Relaxed structures from a DFT study of these cases:
- an O vacancy with added N near the interface of amorphous SiO2 on amorphous InGaZnO4
- an O vacancy near the interface of amorphous SiO2 on amorphous InGaZnO4

They can include metastable forms and reference structures, such as a clean host or a free molecule. Learned potentials proposed many of the starting structures, and made any amorphous part.

A periodic cell (Ga20In20NO149Si35Zn20, charge +4, net moment 1 μB), relaxed in r2SCAN:
245
Lattice="11 0 0 0 11 0 0 0 26.3236" pbc="T T T"
Si 9.311 9.989 0.164
O 6.726 1.782 0.347
O 7.608 9.863 0.257
Zn 8.867 2.028 0.422
O 4.585 10.163 0.37
Zn 0.414 5.476 0.518
O 1.519 7.19 0.481
O 4.67 3.622 0.573
Ga 6.249 0.068 0.729
O 9.754 0.421 0.66
O 2.075 2.524 0.681
In 5.384 5.676 0.842
O 9.525 5.875 0.842
O 1.915 10.401 0.893
O 6.603 7.343 1.105
O 10.003 8.877 1.183
In 8.586 7.358 1.814
Ga 0.717 8.277 1.801
Zn 2.976 3.819 1.929
In 1.815 1.047 2.141
O 9.071 3.094 2.051
O 0.991 4.56 2.252
Zn 4.455 9.455 2.419
O 5.968 10.889 2.534
O 4.22 5.324 2.611
O 2.326 8.332 2.804
Ga 10.637 3.423 2.883
O 10.707 7.157 3.013
Zn 7.776 2.352 3.157
O 5.952 2.752 3.26
O 3.249 10.825 3.339
O 3.051 2.442 3.43
O 0.384 1.818 3.475
O 8.078 8.533 3.5
Zn 3.547 6.942 3.555
Ga 5.461 4.442 3.74
O 6.93 5.567 3.753
Zn 7.358 10.271 3.772
Zn 0.69 5.736 3.919
O 4.942 8.28 3.937
O 0.225 9.796 3.905
In 4.852 1.141 3.991
Ga 2.053 9.653 4.112
O 8.462 0.868 4.252
Zn 6.634 7.41 4.426
O 10.206 4.353 4.513
In 9.912 8.225 4.639
In 10.432 0.491 4.9
O 2.354 6.106 4.879
Ga 2.312 2.094 5.136
In 8.288 4.949 5.262
O 6.153 10.873 5.298
O 4.699 4.504 5.402
O 1.424 0.536 5.676
O 8.448 6.981 5.654
O 2.752 8.994 5.672
O 7.205 3.253 5.777
Zn 4.942 9.336 5.85
O 3.972 1.594 5.881
O 0.144 7.009 6.025
O 1.631 3.556 6.066
In 7.62 1.209 6.235
Ga 3.047 4.851 6.21
O 9.279 9.624 6.163
Zn 10.684 3.504 6.295
Ga 1.96 7.422 6.337
O 9.789 1.749 6.627
O 6.16 7.955 6.563
Ga 5.612 3.67 6.835
Ga 7.952 8.342 6.944
O 9.296 4.708 7.282
O 3.196 6.403 7.328
In 2.179 10.388 7.311
Ga 10.247 6.354 7.55
Ga 4.44 1.036 7.649
O 4.287 10.171 7.639
O 6.033 1.957 7.658
O 3.816 3.843 7.68
O 6.391 5.165 7.712
Zn 10.467 9.184 7.791
Zn 5.187 6.771 7.852
O 1.456 8.424 7.947
O 9.231 7.746 8.213
O 7.766 0.147 8.261
Zn 10.779 1.437 8.287
N 7.463 9.828 8.361
O 0.42 10.697 8.424
O 2.747 1.258 8.467
Ga 7.845 4.551 8.631
Ga 2.481 3.085 8.657
O 0.551 5.772 8.711
O 0.605 3.078 8.913
In 2.25 6.98 9.349
O 4.452 7.687 9.43
Ga 6.769 1.349 9.552
O 7.075 9.47 9.585
O 7.082 3.21 9.735
O 5.054 0.705 9.813
In 4.745 9.642 9.844
Ga 10.743 4.48 9.87
O 8.976 5.199 9.928
Zn 0.963 9.857 10.243
O 3.412 3.229 10.329
Zn 5.278 3.989 10.55
O 3.292 5.843 10.725
O 6.188 5.804 10.672
O 2.863 10.206 10.842
O 10.357 10.745 10.756
O 7.779 0.84 11.009
In 3.169 1.246 10.965
O 1.321 8.109 10.964
O 9.894 2.874 11.3
Ga 7.933 6.003 11.325
Ga 4.755 6.803 11.315
In 8.552 9.852 11.273
O 0.554 5.118 11.396
Zn 2.394 4.378 11.578
O 8.799 7.571 11.691
Ga 10.667 1.232 11.845
O 1.367 1.909 11.92
In 7.894 2.743 11.917
O 4.901 8.623 11.973
O 5.742 2.684 12.075
In 0.29 7.057 12.405
O 7.766 4.731 12.664
Zn 10.597 4.108 12.757
In 2.803 9.096 12.811
O 3.642 1.351 13.013
O 4.613 5.828 13.098
O 7.694 9.666 13.145
O 9.956 0.278 13.305
Si 5.175 1.755 13.366
O 2.272 7.06 13.408
O 5.947 0.338 13.517
O 2.435 4.359 13.51
O 10.468 8.636 13.535
Ga 5.843 9.315 13.558
O 10.225 5.788 13.688
Zn 8.596 7.984 13.687
O 1.421 10.401 13.652
Si 3.171 5.777 13.935
In 1.976 2.233 14.024
In 6.105 4.511 13.999
Si 10.882 10.125 14.043
Zn 7.846 0.367 14.144
O 8.267 2.257 14.054
O 10.881 2.816 14.113
O 6.63 7.759 14.365
O 4.162 9.33 14.484
O 5.262 2.763 14.592
Si 9.521 2.723 15.018
Si 9.814 5.67 15.264
O 9.161 4.218 15.531
O 3.504 5.799 15.504
O 8.713 6.875 15.494
O 10.404 10.213 15.598
O 6.496 5.429 15.71
Si 7.041 6.907 15.704
O 2.117 2.178 15.994
O 0.129 5.859 16.14
Si 4.103 9.804 16.077
O 9.78 1.705 16.231
O 5.484 10.635 16.226
O 2.805 10.681 16.396
O 7.951 10.924 16.375
Si 9.575 0.145 16.628
O 4.457 3.83 17.004
Si 3.653 5.214 17.026
Si 2.506 1.123 17.129
O 6.646 7.668 17.052
O 4.186 8.578 17.106
Si 6.557 0.264 17.248
O 6.35 1.861 17.336
O 2.153 5.034 17.616
Si 0.644 5.609 17.655
Si 5.019 2.627 17.909
Si 5.249 7.639 17.898
O 3.842 1.514 17.974
O 4.521 6.21 17.963
O 9.973 10.814 18.134
O 1.312 0.974 18.199
O 0.62 7.071 18.341
O 10.625 4.603 18.417
O 6.506 10.604 18.725
Si 10.963 0.756 19.04
O 10.097 2.111 19.225
O 5.443 3.189 19.367
O 5.722 8.173 19.35
Si 10.366 3.626 19.685
O 2.647 8.18 19.666
Si 1.208 7.439 19.79
Si 5.89 9.69 19.93
O 3.165 4.038 20.309
O 0.297 0.071 20.449
O 4.373 10.062 20.381
O 0.688 3.55 20.593
Si 4.738 3.915 20.612
O 9.133 4.162 20.621
O 1.411 6.068 20.613
O 0.206 8.434 20.575
O 5.261 5.435 20.844
Si 3.367 8.915 20.927
Si 1.831 4.573 21.023
O 6.755 9.775 21.288
Si 0.632 9.79 21.368
O 4.092 7.743 21.813
O 2.203 9.668 21.766
O 4.966 3.054 21.965
Si 5.035 6.453 22.075
Si 8.844 3.95 22.193
O 6.515 6.988 22.43
O 7.542 3.05 22.469
O 2.01 4.579 22.624
O 10.815 9.912 22.743
O 6.058 0.843 22.804
Si 6.728 10.376 22.813
Si 6.107 2.438 22.917
O 10.18 3.352 22.886
O 8.946 8.047 22.872
O 8.592 5.383 23.012
Si 7.906 6.87 23.191
O 8.294 10.594 23.202
O 4.421 5.558 23.324
Si 9.445 9.497 23.439
Si 2.972 4.984 23.83
O 6.002 9.455 23.932
Si 10.6 3.292 24.445
O 5.773 2.846 24.462
O 2.35 6.269 24.622
O 0.775 2.212 24.714
O 3.001 3.632 24.77
O 7.609 6.869 24.806
O 9.715 9.427 25.036
O 10.935 4.758 25.091
O 3.008 0.833 25.239
O 9.149 3.009 25.177
O 2.726 9.002 25.2
Si 2.255 2.308 25.382
In 8.703 5.122 25.462
In 6.21 8.318 25.581
Si 2.715 7.431 25.673
Si 5.956 3.113 26.032
Si 3.025 10.387 26.015
O 4.273 7.177 26.163
O 6.901 4.437 26.276

A periodic cell (Ga20In20NO149Si35Zn20, charge +4, net moment 1 μB), relaxed in r2SCAN:
245
Lattice="11 0 0 0 11 0 0 0 26.3236" pbc="T T T"
Si 9.385 10.043 0.087
O 7.715 10.016 0.167
O 4.619 10.216 0.276
O 6.779 1.853 0.367
Zn 8.834 2.063 0.364
Zn 0.496 5.689 0.507
O 1.605 7.347 0.515
Ga 6.258 0.107 0.593
O 9.945 0.508 0.569
O 1.998 2.416 0.738
O 4.681 3.583 0.705
O 1.851 10.255 0.728
In 5.425 5.75 0.964
O 9.591 5.943 0.985
O 6.699 7.433 1.123
O 10.05 8.986 1.133
In 0.852 0.835 1.62
Ga 0.928 8.61 1.823
O 9.169 3.207 1.911
In 8.688 7.509 1.877
Zn 2.93 3.69 2.017
O 1.101 4.735 2.226
O 6.101 10.937 2.396
Zn 4.543 9.502 2.497
O 4.274 5.436 2.667
Ga 10.682 3.679 2.827
O 2.62 8.538 2.78
O 3.45 0.06 3.13
Zn 7.979 2.43 3.075
O 10.869 7.496 3.064
O 0.557 10.278 3.209
O 0.397 2.036 3.256
Zn 3.652 7.08 3.636
O 8.132 8.599 3.602
In 4.962 1.28 3.712
O 6.275 2.888 3.671
Zn 7.389 10.335 3.71
O 3.543 2.91 3.769
Ga 5.385 4.516 3.863
O 6.916 5.641 3.932
Zn 0.766 5.968 3.863
Ga 2.239 10.02 3.981
O 5.08 8.362 4.119
O 8.54 0.949 4.227
O 10.264 4.525 4.475
In 10.686 0.706 4.714
In 9.914 8.362 4.736
Zn 6.748 7.49 4.761
O 2.353 6.365 4.893
O 6.014 10.955 5.077
In 8.325 5.004 5.312
Ga 2.8 2.384 5.384
O 1.807 0.831 5.506
O 4.721 4.911 5.529
O 2.609 9.28 5.608
O 8.561 7.041 5.824
Zn 4.84 9.432 5.878
O 10.215 10.048 5.883
In 7.334 1.312 5.998
O 0.155 7.189 6.013
O 1.85 3.775 6.166
O 4.553 2.143 6.333
Ga 3.034 5.225 6.265
O 7.233 3.382 6.401
Zn 10.959 3.909 6.428
Ga 1.861 7.778 6.364
O 10.318 2.027 6.455
O 6.11 8.115 6.8
Ga 5.435 3.902 6.934
N 9.231 1.619 7.142
O 9.421 4.88 7.212
Ga 9.92 6.757 7.349
In 2.052 10.747 7.346
O 3.048 6.74 7.366
O 4.119 10.182 7.618
O 6.567 0.609 7.785
Ga 4.656 0.932 7.846
O 6.444 5.316 7.785
Zn 10.43 9.725 7.794
O 3.837 4.316 7.91
Zn 5.101 6.693 8.01
Ga 7.364 8.56 7.995
O 1.355 8.807 8.016
O 9.149 8.309 8.18
O 9.085 2.252 8.306
Ga 7.861 4.151 8.332
O 2.87 1.47 8.414
O 0.391 0.164 8.68
Ga 2.571 3.27 8.708
O 0.244 6.33 8.669
O 0.719 3.453 8.922
O 6.656 3.043 9.354
In 2.142 7.186 9.354
Ga 6.821 1.191 9.509
Zn 10.695 1.8 9.475
O 4.356 7.65 9.5
Ga 10.695 4.879 9.611
O 6.897 9.182 9.625
O 5.003 0.696 9.829
O 8.828 4.87 9.809
In 4.769 9.588 9.913
Zn 0.946 9.843 10.207
O 3.374 3.214 10.446
Zn 5.268 3.838 10.524
O 6.053 5.66 10.745
O 3.058 5.89 10.704
O 2.855 10.148 10.809
O 7.77 0.601 10.896
In 3.131 1.191 10.934
O 10.283 10.389 10.988
O 1.279 8.118 11.106
In 8.405 9.508 11.106
Ga 7.855 5.731 11.208
O 9.861 2.384 11.287
O 0.373 5.05 11.314
Ga 4.616 6.685 11.312
Zn 2.256 4.398 11.544
O 8.763 7.279 11.634
O 1.288 1.627 11.91
In 7.875 2.408 11.991
O 4.783 8.49 12.011
Ga 10.64 0.838 12.128
O 5.756 2.489 12.068
In 0.221 6.915 12.439
Zn 10.47 3.889 12.582
O 7.768 4.45 12.561
In 2.713 8.967 12.785
O 3.609 1.215 12.994
O 7.594 9.45 13.022
O 4.51 5.671 13.076
Si 5.144 1.593 13.37
O 5.927 0.182 13.531
O 2.318 4.248 13.479
O 2.193 6.928 13.451
Ga 5.768 9.143 13.544
Zn 8.481 7.769 13.61
O 9.846 10.997 13.573
O 10.213 5.526 13.662
O 10.359 8.356 13.694
O 1.301 10.168 13.716
In 6.052 4.36 13.896
Si 3.086 5.643 13.946
In 1.957 2.15 13.981
O 10.808 2.587 13.975
O 8.219 2.033 14.081
Zn 7.819 0.093 14.174
Si 10.811 9.82 14.223
O 6.582 7.608 14.385
O 4.109 9.216 14.494
O 5.203 2.637 14.567
Si 9.514 2.507 14.986
Si 9.798 5.459 15.233
O 9.19 3.992 15.537
O 3.447 5.651 15.508
O 8.664 6.634 15.451
O 6.432 5.237 15.635
Si 7.008 6.704 15.688
O 10.408 9.917 15.796
O 2.132 2.077 15.946
O 0.096 5.723 16.125
Si 4.087 9.697 16.078
O 9.841 1.492 16.186
O 5.458 10.553 16.225
O 2.786 10.567 16.416
O 7.935 10.804 16.389
Si 9.564 10.973 16.686
O 4.431 3.723 17.025
Si 3.617 5.1 17.037
Si 2.482 1.028 17.1
O 6.646 7.444 17.06
O 4.218 8.477 17.111
Si 6.535 0.17 17.248
O 6.318 1.763 17.374
O 2.118 4.918 17.635
Si 0.618 5.52 17.641
Si 4.978 2.525 17.938
Si 5.253 7.511 17.904
O 3.794 1.419 17.987
O 4.476 6.105 17.975
O 1.242 0.91 18.119
O 9.897 10.756 18.229
O 0.624 6.991 18.31
O 10.59 4.557 18.441
O 6.512 10.5 18.718
Si 10.944 0.721 19.037
O 10.092 2.077 19.245
O 5.743 8.071 19.349
O 5.375 3.102 19.402
O 2.649 8.076 19.645
Si 10.358 3.588 19.713
Si 1.184 7.386 19.76
Si 5.891 9.597 19.919
O 4.368 9.968 20.341
O 0.375 0.081 20.44
O 3.164 4.102 20.393
O 0.198 8.443 20.484
O 0.688 3.526 20.619
Si 4.734 3.881 20.649
O 9.114 4.112 20.638
O 1.326 6.056 20.666
O 5.353 5.368 20.891
Si 3.37 8.822 20.896
Si 1.795 4.576 21.081
O 6.729 9.742 21.294
Si 0.662 9.763 21.311
O 2.216 9.581 21.739
O 4.098 7.664 21.796
O 4.946 3.019 22.007
Si 5.055 6.398 22.099
Si 8.833 3.956 22.215
O 7.531 3.06 22.531
O 6.498 6.98 22.53
O 1.962 4.577 22.693
O 10.839 9.896 22.677
O 6.07 0.841 22.848
Si 6.744 10.374 22.803
O 10.189 3.39 22.906
O 8.946 8.06 22.861
Si 6.098 2.438 22.965
O 8.604 5.401 22.987
O 8.32 10.612 23.143
Si 7.933 6.867 23.211
O 4.403 5.516 23.339
Si 9.47 9.515 23.377
Si 2.961 4.972 23.877
O 6.055 9.467 23.955
O 5.744 2.851 24.515
Si 10.59 3.382 24.465
O 2.371 6.248 24.708
O 0.735 2.273 24.772
O 2.994 3.635 24.847
O 7.702 6.893 24.841
O 9.805 9.515 24.966
O 10.908 4.839 25.144
O 2.861 8.988 25.089
O 2.956 0.84 25.215
O 9.122 3.098 25.171
Si 2.228 2.315 25.428
In 8.726 5.186 25.614
In 6.242 8.307 25.575
Si 2.791 7.463 25.682
Si 3.063 10.371 25.937
Si 5.933 3.165 26.077
O 4.354 7.182 26.157
O 6.855 4.513 26.302

A periodic cell (Ga20In20NO149Si35Zn20, charge +3, net moment 2 μB), relaxed in r2SCAN:
245
Lattice="11 0 0 0 11 0 0 0 26.3236" pbc="T T T"
O 6.896 4.526 0.01
Si 9.334 10.038 0.11
O 7.638 9.931 0.185
O 4.701 10.246 0.159
O 6.767 1.864 0.407
Zn 8.931 2.085 0.384
O 9.81 0.483 0.528
O 1.536 7.433 0.494
O 4.673 3.681 0.588
Zn 0.435 5.754 0.56
Ga 6.285 0.125 0.685
O 2.128 2.467 0.748
O 2.033 10.363 0.834
In 5.381 5.767 0.871
O 9.525 6.001 0.972
O 6.546 7.497 1.158
O 9.996 8.983 1.187
In 8.55 7.539 1.81
Ga 0.903 8.697 1.824
Zn 3.034 3.817 1.945
O 9.175 3.199 1.977
In 1.871 0.957 2.207
O 1.088 4.688 2.191
O 6.072 10.81 2.48
Zn 4.653 9.347 2.568
O 4.313 5.36 2.653
O 2.787 8.389 2.748
Ga 10.738 3.544 2.82
Zn 7.893 2.363 3.024
O 0.042 7.452 3.073
O 6.081 2.801 3.218
O 0.742 10.179 3.209
O 3.508 10.882 3.333
O 0.485 1.979 3.428
O 3.187 2.482 3.457
O 8.162 8.502 3.632
Zn 3.746 6.956 3.701
Zn 7.473 10.27 3.736
Ga 5.562 4.477 3.76
O 7.006 5.624 3.839
Zn 0.857 5.866 3.82
In 5.009 1.188 3.968
O 8.603 0.874 4.098
Ga 2.312 9.683 4.057
O 5.167 8.252 4.247
O 10.321 4.456 4.463
In 10.657 0.532 4.714
In 9.966 8.124 4.711
Zn 6.853 7.393 4.813
O 2.443 6.151 4.911
Ga 2.54 2.171 5.178
In 8.38 4.88 5.242
O 6.281 10.909 5.243
O 4.752 4.559 5.405
O 1.663 0.59 5.561
O 7.196 3.242 5.745
O 2.694 9.003 5.678
O 8.624 6.858 5.827
O 10.23 9.817 5.817
O 4.266 1.806 5.943
Zn 5.111 9.35 5.935
O 0.206 6.973 6.045
In 7.769 1.272 6.062
O 1.764 3.574 6.122
Zn 10.812 3.583 6.223
Ga 3.118 4.908 6.233
Ga 1.96 7.45 6.386
O 9.917 1.831 6.462
Ga 5.593 3.561 6.79
O 6.259 7.986 6.92
O 9.302 4.649 7.325
In 2.2 10.44 7.283
O 3.173 6.409 7.384
Ga 10 6.477 7.395
O 4.332 10.157 7.577
N 8.172 10.584 7.609
Ga 4.563 0.992 7.697
O 6.263 1.787 7.707
O 3.911 3.89 7.745
O 6.377 5.077 7.708
Zn 10.566 9.305 7.666
Zn 5.144 6.629 7.985
O 1.496 8.51 7.992
Ga 7.544 8.588 8.05
Zn 10.796 1.527 8.181
O 9.263 7.992 8.262
O 2.813 1.284 8.368
O 8.489 0.353 8.546
O 0.477 10.818 8.475
Ga 2.519 3.091 8.62
Ga 7.817 4.467 8.63
O 0.388 5.998 8.632
O 0.636 3.18 8.846
In 2.183 7.005 9.375
O 4.358 7.639 9.479
Ga 6.74 1.365 9.585
Ga 10.739 4.641 9.686
O 6.941 9.124 9.695
O 5.026 0.671 9.757
O 7.022 3.204 9.809
O 8.92 5.148 9.932
In 4.819 9.573 9.894
Zn 0.936 9.809 10.202
O 3.362 3.159 10.347
Zn 5.219 3.942 10.582
O 3.212 5.774 10.701
O 6.127 5.763 10.689
O 2.861 10.141 10.797
O 10.271 10.504 10.84
In 3.1 1.173 10.945
O 7.653 0.715 11.022
O 1.296 8.084 11.046
In 8.392 9.671 11.145
O 0.474 5.048 11.322
Ga 4.671 6.74 11.321
O 9.788 2.661 11.356
Ga 7.877 5.892 11.36
Zn 2.311 4.322 11.557
O 8.826 7.412 11.735
Ga 10.565 1.037 11.854
O 1.272 1.737 11.906
In 7.823 2.633 11.974
O 4.807 8.54 12.017
O 5.677 2.599 12.096
In 0.167 6.98 12.388
Zn 10.551 3.959 12.659
O 7.675 4.634 12.693
In 2.715 8.996 12.789
O 3.581 1.259 12.998
O 4.531 5.735 13.091
O 7.613 9.556 13.073
O 9.901 0.168 13.397
Si 5.107 1.663 13.38
O 2.185 6.957 13.411
O 5.901 0.257 13.527
O 2.362 4.256 13.487
O 10.424 8.512 13.642
Ga 5.77 9.241 13.566
O 10.209 5.626 13.67
Zn 8.536 7.929 13.692
O 1.367 10.301 13.693
Si 3.082 5.679 13.925
In 1.89 2.112 13.994
In 6.009 4.424 14.014
Zn 7.841 0.251 14.068
O 8.205 2.161 14.09
O 10.831 2.745 14.113
Si 10.836 10.01 14.111
O 6.575 7.71 14.404
O 4.089 9.273 14.494
O 5.182 2.67 14.609
Si 9.479 2.638 15.021
Si 9.78 5.561 15.238
O 3.44 5.702 15.494
O 8.668 6.763 15.457
O 9.116 4.125 15.554
O 6.426 5.355 15.712
Si 7.005 6.821 15.708
O 10.386 10.118 15.677
O 2.118 2.103 15.962
O 0.08 5.787 16.137
Si 4.06 9.751 16.08
O 9.759 1.632 16.241
O 5.426 10.612 16.213
O 2.757 10.604 16.449
O 7.911 10.866 16.374
Si 9.531 0.082 16.652
O 4.418 3.778 17.026
Si 3.61 5.158 17.026
Si 2.465 1.071 17.128
O 6.648 7.563 17.081
O 4.196 8.526 17.106
Si 6.516 0.224 17.225
O 6.303 1.819 17.357
O 2.112 4.978 17.629
Si 0.607 5.567 17.649
Si 4.97 2.575 17.934
Si 5.239 7.577 17.905
O 3.787 1.469 17.997
O 4.476 6.163 17.959
O 1.244 0.966 18.176
O 9.901 10.801 18.178
O 0.61 7.039 18.318
O 10.589 4.589 18.445
O 6.478 10.55 18.693
Si 10.913 0.752 19.045
O 10.06 2.11 19.262
O 5.386 3.146 19.395
O 5.706 8.127 19.358
O 2.636 8.152 19.642
Si 10.341 3.624 19.722
Si 1.193 7.418 19.764
Si 5.879 9.656 19.912
O 0.284 0.073 20.448
O 3.142 4.023 20.396
O 4.364 10.033 20.365
O 0.193 8.432 20.528
O 0.669 3.546 20.624
O 1.387 6.062 20.615
Si 4.722 3.896 20.651
O 9.122 4.18 20.663
O 5.253 5.418 20.86
Si 3.352 8.89 20.904
Si 1.798 4.577 21.072
Si 0.621 9.776 21.338
O 6.762 9.804 21.251
O 2.191 9.651 21.734
O 4.064 7.722 21.8
O 4.99 3.061 22.01
Si 5.008 6.441 22.087
Si 8.846 3.993 22.243
O 7.573 3.048 22.51
O 6.478 6.979 22.462
O 1.949 4.627 22.679
O 10.816 9.878 22.717
O 6.078 0.859 22.838
Si 6.746 10.389 22.782
O 10.212 3.457 22.931
O 8.909 8.052 22.863
Si 6.135 2.454 22.963
O 8.554 5.414 23.051
Si 7.866 6.892 23.232
O 8.313 10.609 23.17
O 4.373 5.569 23.339
Si 9.443 9.491 23.418
Si 2.93 5.02 23.88
O 6.026 9.426 23.852
O 5.812 2.879 24.508
Si 10.595 3.43 24.501
O 2.324 6.303 24.691
O 0.737 2.328 24.811
O 2.976 3.676 24.823
O 7.586 6.93 24.852
O 9.739 9.415 25.005
O 2.811 9.054 25.084
O 2.977 0.883 25.182
O 9.12 3.144 25.183
O 10.902 4.895 25.171
Si 2.24 2.345 25.439
In 8.712 5.232 25.578
In 6.148 8.418 25.584
Si 2.727 7.524 25.668
Si 3.111 10.426 25.923
Si 5.977 3.181 26.078
O 4.286 7.229 26.136

A periodic cell (Ga20In20NO149Si35Zn20, charge +1), relaxed in r2SCAN:
245
Lattice="11 0 0 0 11 0 0 0 26.3236" pbc="T T T"
O 6.861 4.521 0.016
Si 9.299 10.063 0.128
O 7.604 9.944 0.193
O 4.684 10.261 0.166
O 6.702 1.865 0.405
O 9.748 0.526 0.504
O 1.508 7.441 0.542
Zn 8.833 2.131 0.565
O 4.62 3.719 0.572
Zn 0.416 5.748 0.592
Ga 6.258 0.131 0.746
O 2.11 2.498 0.749
In 5.367 5.773 0.904
O 2.013 10.404 0.863
O 9.512 6.016 0.988
O 6.578 7.464 1.159
O 9.97 9.011 1.202
In 8.569 7.545 1.887
Ga 0.863 8.686 1.915
Zn 2.988 3.855 1.977
O 9.067 3.239 2.135
In 1.849 0.997 2.22
O 1.052 4.709 2.213
O 6.051 10.786 2.522
O 4.291 5.384 2.678
Zn 4.613 9.366 2.651
O 2.688 8.428 2.82
Ga 10.693 3.572 2.873
O 10.92 7.443 3.114
O 5.987 2.833 3.155
O 0.665 10.159 3.265
O 3.485 10.917 3.32
O 0.424 1.971 3.393
Zn 7.843 2.462 3.351
O 3.111 2.514 3.456
Zn 3.66 6.971 3.719
O 8.086 8.506 3.667
Ga 5.555 4.5 3.774
O 7.018 5.622 3.89
Zn 0.791 5.887 3.898
Zn 7.412 10.284 3.893
In 5.019 1.196 4.001
Ga 2.268 9.792 4.133
O 8.531 0.867 4.184
O 5.103 8.227 4.251
O 10.366 4.5 4.508
In 10.591 0.539 4.718
Zn 6.798 7.375 4.844
In 9.901 8.183 4.778
O 2.422 6.111 4.942
Ga 2.517 2.163 5.177
In 8.407 4.918 5.34
O 6.169 10.917 5.311
O 4.785 4.571 5.445
O 1.693 0.514 5.453
O 7.27 3.168 5.58
O 2.648 9.003 5.712
O 4.227 1.848 5.904
O 8.6 6.914 5.9
Zn 5.075 9.317 5.955
N 9.931 9.88 6.044
O 0.198 7.04 6.085
In 7.934 1.269 6.309
O 10.092 1.851 6.33
O 1.875 3.535 6.293
Zn 10.887 3.613 6.319
Ga 3.187 4.941 6.298
Ga 1.952 7.45 6.435
O 8.518 10.141 6.551
Ga 5.683 3.53 6.737
O 6.274 7.941 6.898
O 9.45 4.685 7.262
In 2.14 10.488 7.294
O 3.087 6.384 7.433
Ga 10.04 6.497 7.472
Ga 4.556 0.991 7.634
O 6.187 1.815 7.611
O 4.303 10.157 7.569
O 6.625 4.91 7.676
Ga 7.739 8.747 7.661
Zn 10.646 9.294 7.806
O 4.031 3.876 7.878
O 1.531 8.568 8.08
O 2.82 1.264 8.247
Zn 10.404 1.544 8.321
Zn 5.717 6.632 8.343
O 9.289 7.996 8.352
O 8.505 2.103 8.459
Ga 2.405 3.023 8.453
O 0.437 10.932 8.505
Ga 8.011 3.983 8.58
O 0.437 6.051 8.71
O 0.567 3.172 8.764
O 7.063 9.531 9.226
In 2.317 6.978 9.374
O 4.405 7.699 9.446
Ga 6.849 1.468 9.483
O 5.086 0.737 9.724
Ga 10.824 4.615 9.683
In 4.883 9.648 9.717
Zn 4.869 4.113 9.792
O 6.665 3.325 9.905
O 8.985 4.906 9.887
O 3.165 3.08 10.235
Zn 1.04 9.814 10.168
O 6.374 6.274 10.367
O 3.57 5.6 10.533
In 8.432 9.667 10.819
O 2.928 10.166 10.759
O 10.347 10.449 10.834
O 7.734 0.768 10.956
In 3.224 1.179 10.997
O 1.437 8.05 11.038
Ga 7.999 5.919 11.155
O 0.604 5.032 11.309
Ga 4.841 6.776 11.302
O 9.836 2.644 11.388
Zn 2.439 4.331 11.519
O 9.038 7.377 11.582
Ga 10.607 1.013 11.82
In 7.797 2.782 11.812
O 1.331 1.648 11.956
O 4.833 8.556 11.999
O 5.752 2.573 12.333
In 0.189 6.97 12.325
O 7.62 4.762 12.542
Zn 10.658 3.918 12.637
In 2.768 8.982 12.744
O 7.589 9.495 12.701
O 3.66 1.165 13.071
O 4.607 5.784 13.052
O 9.957 0.128 13.369
O 2.493 4.228 13.442
O 2.231 6.926 13.363
Zn 7.95 0.283 13.499
Si 5.172 1.597 13.533
Zn 8.543 7.953 13.497
Ga 5.808 9.26 13.508
O 5.99 0.185 13.631
O 10.264 5.579 13.626
O 10.426 8.46 13.634
O 1.394 10.211 13.716
O 8.253 2.169 13.94
In 6.001 4.292 13.895
Si 3.156 5.681 13.884
In 1.944 2.077 13.99
O 10.891 2.723 14.128
Si 10.855 9.951 14.107
O 6.717 7.848 14.387
O 4.126 9.266 14.487
O 5.173 2.594 14.777
Si 9.482 2.591 14.944
Si 9.785 5.51 15.177
O 8.695 6.712 15.409
O 9.103 4.079 15.483
O 6.384 5.393 15.515
O 3.456 5.692 15.469
Si 7.045 6.816 15.62
O 10.368 10.076 15.658
O 2.135 2.088 15.965
O 0.068 5.708 16.12
Si 4.081 9.747 16.065
O 9.704 1.583 16.178
O 5.405 10.644 16.266
O 2.763 10.582 16.458
O 7.91 10.774 16.526
Si 9.509 0.04 16.634
O 4.434 3.785 17.05
Si 3.62 5.157 17.003
O 6.667 7.488 17.035
Si 2.497 1.059 17.125
O 4.222 8.508 17.077
Si 6.524 0.221 17.265
O 6.345 1.825 17.4
O 2.12 4.984 17.613
Si 0.599 5.529 17.627
Si 4.993 2.571 17.932
O 4.478 6.158 17.949
Si 5.269 7.556 17.863
O 3.819 1.459 17.99
O 9.985 10.78 18.145
O 1.3 0.989 18.208
O 0.565 7.01 18.288
O 10.611 4.553 18.471
O 6.421 10.584 18.755
Si 10.951 0.735 19.03
O 10.079 2.08 19.269
O 5.721 8.116 19.322
O 5.367 3.134 19.413
O 2.586 8.116 19.627
Si 10.346 3.589 19.744
Si 1.136 7.396 19.735
Si 5.839 9.634 19.919
O 0.302 0.052 20.443
O 3.12 4.045 20.415
O 4.314 9.978 20.366
O 0.14 8.415 20.502
O 1.315 6.044 20.595
O 0.656 3.519 20.677
Si 4.699 3.877 20.663
O 9.116 4.13 20.682
O 5.261 5.384 20.889
Si 3.307 8.835 20.896
Si 1.769 4.584 21.089
Si 0.586 9.744 21.331
O 6.7 9.772 21.277
O 2.148 9.578 21.745
O 4.028 7.668 21.781
O 4.941 3.026 22.019
Si 4.995 6.415 22.103
Si 8.813 3.966 22.262
O 7.525 3.034 22.516
O 6.456 6.978 22.469
O 1.921 4.689 22.69
O 10.774 9.861 22.704
Si 6.704 10.366 22.802
O 6.039 0.84 22.864
O 8.887 8.039 22.881
Si 6.09 2.437 22.982
O 10.148 3.416 22.992
O 8.524 5.402 23.032
Si 7.842 6.876 23.244
O 8.277 10.595 23.161
O 4.358 5.562 23.362
Si 9.409 9.485 23.432
Si 2.905 5.037 23.905
O 6.004 9.396 23.874
O 5.765 2.886 24.514
Si 10.546 3.407 24.564
O 2.32 6.315 24.736
O 0.711 2.317 24.827
O 2.941 3.672 24.806
O 7.562 6.909 24.857
O 9.705 9.432 25.017
O 2.778 9.065 25.127
O 2.957 0.891 25.19
O 10.877 4.888 25.188
O 9.099 3.132 25.294
Si 2.214 2.349 25.45
In 8.683 5.232 25.626
In 6.148 8.428 25.634
Si 2.704 7.54 25.726
Si 3.092 10.443 25.958
Si 5.928 3.186 26.09
O 4.264 7.252 26.192
